Relaxed structures from a DFT study of these cases:
- the reaction CuCl* + PF3(g) → CuCl(PF3)* at the added Cu atom (originally bonded to 3 Cu) on Cu(111) with an adatom
- the reaction CuCl(PF3)* → CuCl(PF3)(g) at the added Cu atom (originally bonded to 3 Cu) on Cu(111) with an adatom
- the reaction Cu* + HCl(g) + PF3(g) → CuCl(PF3)(g) + 0.5 H2(g) at the added Cu atom (originally bonded to 3 Cu) on Cu(111) with an adatom
- the etch reaction Cu(s) + HCl(g) + PF3(g) → CuCl(PF3)(g) + 0.5 H2(g) of bulk Cu (Fm-3m)
- the added Cu atom (originally bonded to 3 Cu) carrying 1 Cl on Cu(111) with an adatom
- the added Cu atom (originally bonded to 3 Cu) carrying 1 Cl and 1 PF3 on Cu(111) with an adatom

They can include metastable forms and reference structures, such as a clean host or a free molecule. Learned potentials proposed many of the starting structures, and made any amorphous part.

A slab (1 Cl, 76 Cu, 3 F and 1 P atoms), relaxed in r2SCAN+rVV10 with the first 25 atoms held:
81
Lattice="12.5875 0 0 6.2938 10.9011 0 0 0 25" pbc="T T F"
Cu 1.259 0.727 6
Cu 3.776 0.727 6
Cu 6.294 0.727 6
Cu 8.811 0.727 6
Cu 11.329 0.727 6
Cu 2.518 2.907 6
Cu 5.035 2.907 6
Cu 7.553 2.907 6
Cu 10.07 2.907 6
Cu 12.588 2.907 6
Cu 3.776 5.087 6
Cu 6.294 5.087 6
Cu 8.811 5.087 6
Cu 11.329 5.087 6
Cu 13.846 5.087 6
Cu 5.035 7.267 6
Cu 7.553 7.267 6
Cu 10.07 7.267 6
Cu 12.588 7.267 6
Cu 15.105 7.267 6
Cu 6.294 9.448 6
Cu 8.811 9.448 6
Cu 11.329 9.448 6
Cu 13.846 9.448 6
Cu 16.364 9.448 6
Cu 2.516 1.455 8.031
Cu 5.034 1.453 8.031
Cu 7.554 1.456 8.035
Cu 10.069 1.456 8.037
Cu 12.588 1.454 8.029
Cu 3.775 3.636 8.029
Cu 6.291 3.634 8.029
Cu 8.818 3.632 8.022
Cu 11.324 3.637 8.036
Cu 13.846 3.635 8.03
Cu 7.542 5.82 8.039
Cu 10.073 5.809 8.022
Cu 12.584 5.815 8.038
Cu 15.107 5.814 8.033
Cu 8.81 7.997 8.027
Cu 11.328 7.991 8.037
Cu 13.846 7.994 8.033
Cu 16.365 7.993 8.036
Cu 7.551 10.177 8.029
Cu 10.07 10.176 8.031
Cu 12.588 10.174 8.033
Cu 15.106 10.175 8.034
Cu 17.624 10.173 8.032
Cu 5.052 5.822 8.073
Cu 6.296 7.977 8.072
Cu 7.555 4.322 10.028
Cu 8.842 6.564 10.024
Cu 2.52 0.008 10.069
Cu 5.038 -0.001 10.067
Cu 7.554 0.001 10.069
Cu 10.069 0.005 10.068
Cu 12.586 0.005 10.064
Cu 1.258 2.181 10.065
Cu 3.772 2.177 10.068
Cu 6.289 2.168 10.066
Cu 8.813 2.182 10.084
Cu 11.334 2.178 10.062
Cu 5.018 4.339 10.061
Cu 10.078 4.355 10.095
Cu 12.593 4.357 10.064
Cu 15.101 4.359 10.065
Cu 11.325 6.536 10.088
Cu 13.841 6.54 10.068
Cu 16.344 6.545 10.068
Cu 10.079 8.733 10.066
Cu 12.587 8.72 10.069
Cu 15.099 8.724 10.068
Cu 17.609 8.736 10.066
Cu 7.563 8.751 10.059
Cu 6.293 6.543 10.194
Cu 8.749 5.144 12.017
Cl 6.844 6.246 12.456
F 10.34 2.792 13.399
F 11.551 4.831 13.441
P 10.082 4.323 13.472
F 9.832 4.438 15.006

A slab (1 Cl, 76 Cu, 3 F and 1 P atoms), relaxed in r2SCAN+rVV10 with the first 25 atoms held:
81
Lattice="12.5875 0 0 6.2938 10.9011 0 0 0 25" pbc="T T F"
Cu 1.259 0.727 6
Cu 3.776 0.727 6
Cu 6.294 0.727 6
Cu 8.811 0.727 6
Cu 11.329 0.727 6
Cu 2.518 2.907 6
Cu 5.035 2.907 6
Cu 7.553 2.907 6
Cu 10.07 2.907 6
Cu 12.588 2.907 6
Cu 3.776 5.087 6
Cu 6.294 5.087 6
Cu 8.811 5.087 6
Cu 11.329 5.087 6
Cu 13.846 5.087 6
Cu 5.035 7.267 6
Cu 7.553 7.267 6
Cu 10.07 7.267 6
Cu 12.588 7.267 6
Cu 15.105 7.267 6
Cu 6.294 9.448 6
Cu 8.811 9.448 6
Cu 11.329 9.448 6
Cu 13.846 9.448 6
Cu 16.364 9.448 6
Cu 2.519 1.454 8.031
Cu 5.036 1.454 8.03
Cu 7.554 1.455 8.038
Cu 10.068 1.456 8.036
Cu 12.589 1.452 8.031
Cu 3.777 3.634 8.029
Cu 6.298 3.636 8.038
Cu 8.804 3.633 8.021
Cu 11.333 3.633 8.026
Cu 13.849 3.635 8.03
Cu 5.037 5.814 8.037
Cu 7.548 5.809 8.022
Cu 10.081 5.82 8.039
Cu 15.103 5.814 8.033
Cu 6.295 7.991 8.036
Cu 8.812 7.997 8.027
Cu 13.844 7.993 8.036
Cu 16.363 7.994 8.033
Cu 7.553 10.176 8.031
Cu 10.073 10.176 8.031
Cu 12.586 10.173 8.034
Cu 15.104 10.174 8.033
Cu 17.622 10.174 8.032
Cu 12.57 5.821 8.072
Cu 11.326 7.975 8.072
Cu 10.072 4.32 10.021
Cu 8.778 6.561 10.024
Cu -0.001 -0.001 10.067
Cu 2.517 0.007 10.068
Cu 5.037 0.006 10.067
Cu 7.555 0.005 10.069
Cu 10.07 0 10.068
Cu 1.265 2.176 10.068
Cu 3.778 2.181 10.066
Cu 6.29 2.178 10.066
Cu 8.81 2.182 10.084
Cu 11.334 2.167 10.065
Cu 12.607 4.336 10.059
Cu 2.523 4.359 10.065
Cu 5.03 4.358 10.064
Cu 7.546 4.356 10.098
Cu 3.781 6.541 10.069
Cu 6.295 6.538 10.086
Cu 13.866 6.544 10.067
Cu 5.035 8.721 10.067
Cu 7.543 8.732 10.065
Cu 10.059 8.749 10.06
Cu 12.6 8.735 10.067
Cu 15.11 8.724 10.068
Cu 11.328 6.539 10.2
Cu 8.901 5.13 12.015
Cl 10.81 6.22 12.463
F 7.177 2.84 13.356
F 6.091 4.949 13.438
P 7.526 4.352 13.457
F 7.783 4.422 14.993

A slab (1 Cl, 76 Cu, 3 F and 1 P atoms), relaxed in r2SCAN+rVV10 with the first 25 atoms held:
81
Lattice="12.5875 0 0 6.2938 10.9011 0 0 0 25" pbc="T T F"
Cu 1.259 0.727 6
Cu 3.776 0.727 6
Cu 6.294 0.727 6
Cu 8.811 0.727 6
Cu 11.329 0.727 6
Cu 2.518 2.907 6
Cu 5.035 2.907 6
Cu 7.553 2.907 6
Cu 10.07 2.907 6
Cu 12.588 2.907 6
Cu 3.776 5.087 6
Cu 6.294 5.087 6
Cu 8.811 5.087 6
Cu 11.329 5.087 6
Cu 13.846 5.087 6
Cu 5.035 7.267 6
Cu 7.553 7.267 6
Cu 10.07 7.267 6
Cu 12.588 7.267 6
Cu 15.105 7.267 6
Cu 6.294 9.448 6
Cu 8.811 9.448 6
Cu 11.329 9.448 6
Cu 13.846 9.448 6
Cu 16.364 9.448 6
Cu 2.519 1.454 8.031
Cu 5.035 1.453 8.029
Cu 7.554 1.456 8.037
Cu 10.068 1.455 8.036
Cu 12.589 1.453 8.031
Cu 3.776 3.634 8.029
Cu 6.297 3.636 8.035
Cu 8.805 3.633 8.022
Cu 11.332 3.634 8.028
Cu 13.849 3.635 8.03
Cu 5.038 5.814 8.037
Cu 7.549 5.809 8.022
Cu 10.081 5.82 8.039
Cu 15.103 5.814 8.033
Cu 6.295 7.991 8.036
Cu 8.813 7.997 8.028
Cu 13.845 7.993 8.036
Cu 16.363 7.993 8.034
Cu 7.552 10.176 8.031
Cu 10.073 10.176 8.03
Cu 12.586 10.173 8.033
Cu 15.104 10.174 8.034
Cu 17.622 10.174 8.033
Cu 12.571 5.821 8.072
Cu 11.327 7.976 8.071
Cu 10.071 4.322 10.027
Cu 8.778 6.561 10.026
Cu -0.001 -0.001 10.067
Cu 2.516 0.007 10.068
Cu 5.037 0.005 10.066
Cu 7.555 0.004 10.069
Cu 10.07 0 10.068
Cu 1.264 2.176 10.068
Cu 3.777 2.181 10.065
Cu 6.288 2.176 10.063
Cu 8.81 2.183 10.085
Cu 11.334 2.167 10.065
Cu 12.607 4.337 10.059
Cu 2.523 4.359 10.066
Cu 5.029 4.357 10.063
Cu 7.541 4.353 10.092
Cu 3.782 6.54 10.069
Cu 6.296 6.537 10.086
Cu 13.866 6.545 10.067
Cu 5.035 8.72 10.068
Cu 7.544 8.732 10.065
Cu 10.06 8.749 10.059
Cu 12.601 8.735 10.067
Cu 15.111 8.724 10.069
Cu 11.329 6.541 10.197
Cu 8.87 5.124 12.015
Cl 10.768 6.236 12.454
F 7.28 2.772 13.402
F 6.049 4.802 13.417
P 7.522 4.307 13.461
F 7.76 4.441 14.996

A slab (1 Cl, 76 Cu, 3 F and 1 P atoms), relaxed in r2SCAN+rVV10 with the first 25 atoms held:
81
Lattice="12.5875 0 0 6.2938 10.9011 0 0 0 25" pbc="T T F"
Cu 1.259 0.727 6
Cu 3.776 0.727 6
Cu 6.294 0.727 6
Cu 8.811 0.727 6
Cu 11.329 0.727 6
Cu 2.518 2.907 6
Cu 5.035 2.907 6
Cu 7.553 2.907 6
Cu 10.07 2.907 6
Cu 12.588 2.907 6
Cu 3.776 5.087 6
Cu 6.294 5.087 6
Cu 8.811 5.087 6
Cu 11.329 5.087 6
Cu 13.846 5.087 6
Cu 5.035 7.267 6
Cu 7.553 7.267 6
Cu 10.07 7.267 6
Cu 12.588 7.267 6
Cu 15.105 7.267 6
Cu 6.294 9.448 6
Cu 8.811 9.448 6
Cu 11.329 9.448 6
Cu 13.846 9.448 6
Cu 16.364 9.448 6
Cu 2.518 1.456 8.03
Cu 5.037 1.455 8.029
Cu 7.551 1.451 8.032
Cu 10.071 1.453 8.032
Cu 12.588 1.454 8.033
Cu 3.778 3.635 8.031
Cu 6.295 3.633 8.029
Cu 8.813 3.636 8.037
Cu 11.326 3.636 8.036
Cu 13.847 3.634 8.031
Cu 5.035 5.814 8.029
Cu 7.557 5.816 8.037
Cu 10.064 5.813 8.022
Cu 12.59 5.815 8.028
Cu 15.109 5.815 8.032
Cu 6.295 7.993 8.036
Cu 8.806 7.989 8.021
Cu 11.339 8 8.041
Cu 16.361 7.993 8.034
Cu 7.552 10.172 8.034
Cu 10.071 10.175 8.028
Cu 15.103 10.173 8.037
Cu 17.622 10.174 8.033
Cu 13.83 8.001 8.072
Cu 12.586 10.154 8.073
Cu 11.328 6.503 10.025
Cu 10.033 8.738 10.026
Cu 2.508 0.012 10.06
Cu 5.023 0.027 10.057
Cu 7.563 0.013 10.068
Cu 10.075 0.003 10.068
Cu 12.587 0.001 10.067
Cu 3.776 2.187 10.068
Cu 6.296 2.185 10.064
Cu 8.814 2.182 10.067
Cu 11.329 2.181 10.067
Cu 13.845 2.181 10.066
Cu 12.592 4.349 10.065
Cu 2.524 4.356 10.069
Cu 5.037 4.36 10.065
Cu 7.548 4.357 10.063
Cu 10.069 4.365 10.085
Cu 3.784 6.54 10.067
Cu 6.289 6.538 10.063
Cu 8.8 6.536 10.095
Cu 13.865 6.517 10.059
Cu 5.038 8.722 10.068
Cu 7.55 8.719 10.083
Cu 15.123 8.725 10.067
Cu 12.585 8.72 10.203
Cu 10.143 7.296 12.015
Cl 12.045 8.406 12.461
F 8.233 5.177 13.417
P 8.722 6.651 13.479
F 7.347 7.375 13.454
F 9.003 6.733 15.011

A slab (1 Cl, 76 Cu, 3 F and 1 P atoms), relaxed in r2SCAN+rVV10 with the first 25 atoms held:
81
Lattice="12.5875 0 0 6.2938 10.9011 0 0 0 25" pbc="T T F"
Cu 1.259 0.727 6
Cu 3.776 0.727 6
Cu 6.294 0.727 6
Cu 8.811 0.727 6
Cu 11.329 0.727 6
Cu 2.518 2.907 6
Cu 5.035 2.907 6
Cu 7.553 2.907 6
Cu 10.07 2.907 6
Cu 12.588 2.907 6
Cu 3.776 5.087 6
Cu 6.294 5.087 6
Cu 8.811 5.087 6
Cu 11.329 5.087 6
Cu 13.846 5.087 6
Cu 5.035 7.267 6
Cu 7.553 7.267 6
Cu 10.07 7.267 6
Cu 12.588 7.267 6
Cu 15.105 7.267 6
Cu 6.294 9.448 6
Cu 8.811 9.448 6
Cu 11.329 9.448 6
Cu 13.846 9.448 6
Cu 16.364 9.448 6
Cu 2.516 1.454 8.031
Cu 5.035 1.454 8.032
Cu 7.555 1.454 8.031
Cu 10.072 1.452 8.032
Cu 12.585 1.452 8.032
Cu 3.78 3.638 8.038
Cu 6.29 3.637 8.039
Cu 8.807 3.636 8.037
Cu 11.328 3.633 8.032
Cu 13.849 3.635 8.037
Cu 5.035 5.813 8.016
Cu 7.559 5.813 8.022
Cu 10.073 5.812 8.03
Cu 12.585 5.812 8.03
Cu 15.098 5.813 8.02
Cu 8.81 7.993 8.033
Cu 11.328 7.994 8.033
Cu 13.848 7.993 8.033
Cu 7.551 10.177 8.035
Cu 10.07 10.174 8.034
Cu 12.588 10.174 8.034
Cu 15.106 10.177 8.035
Cu 6.283 8.001 8.055
Cu 16.376 8.003 8.055
Cu 17.623 10.153 8.075
Cu 6.32 6.514 10.026
Cu 16.336 6.516 10.023
Cu 0.011 0.016 10.067
Cu 2.524 0.005 10.069
Cu 5.035 0 10.068
Cu 7.546 0.004 10.069
Cu 10.058 0.015 10.068
Cu 1.261 2.184 10.067
Cu 3.777 2.176 10.061
Cu 6.293 2.177 10.062
Cu 8.808 2.184 10.067
Cu 11.328 2.183 10.066
Cu 5.034 4.353 10.103
Cu 7.553 4.36 10.088
Cu 10.071 4.361 10.067
Cu 12.586 4.361 10.068
Cu 15.102 4.36 10.085
Cu 8.821 6.538 10.06
Cu 11.329 6.539 10.066
Cu 13.837 6.538 10.061
Cu 7.579 8.731 10.057
Cu 10.075 8.721 10.071
Cu 12.582 8.721 10.07
Cu 15.08 8.73 10.058
Cu 17.622 8.723 10.2
Cu 5.035 5.914 12.027
Cl 5.09 8.114 12.465
F 6.142 3.314 13.433
F 3.769 3.365 13.4
P 4.976 4.341 13.474
F 4.959 4.606 15.01

A molecule (1 Cl, 1 Cu, 3 F and 1 P atoms), relaxed in r2SCAN+rVV10:
6
pbc="F F F"
Cu -0.741 0.058 1.179
Cl -1.832 0.145 2.908
P 0.351 -0.028 -0.558
F 0.667 1.3 -1.289
F -0.221 -0.843 -1.743
F 1.776 -0.631 -0.497
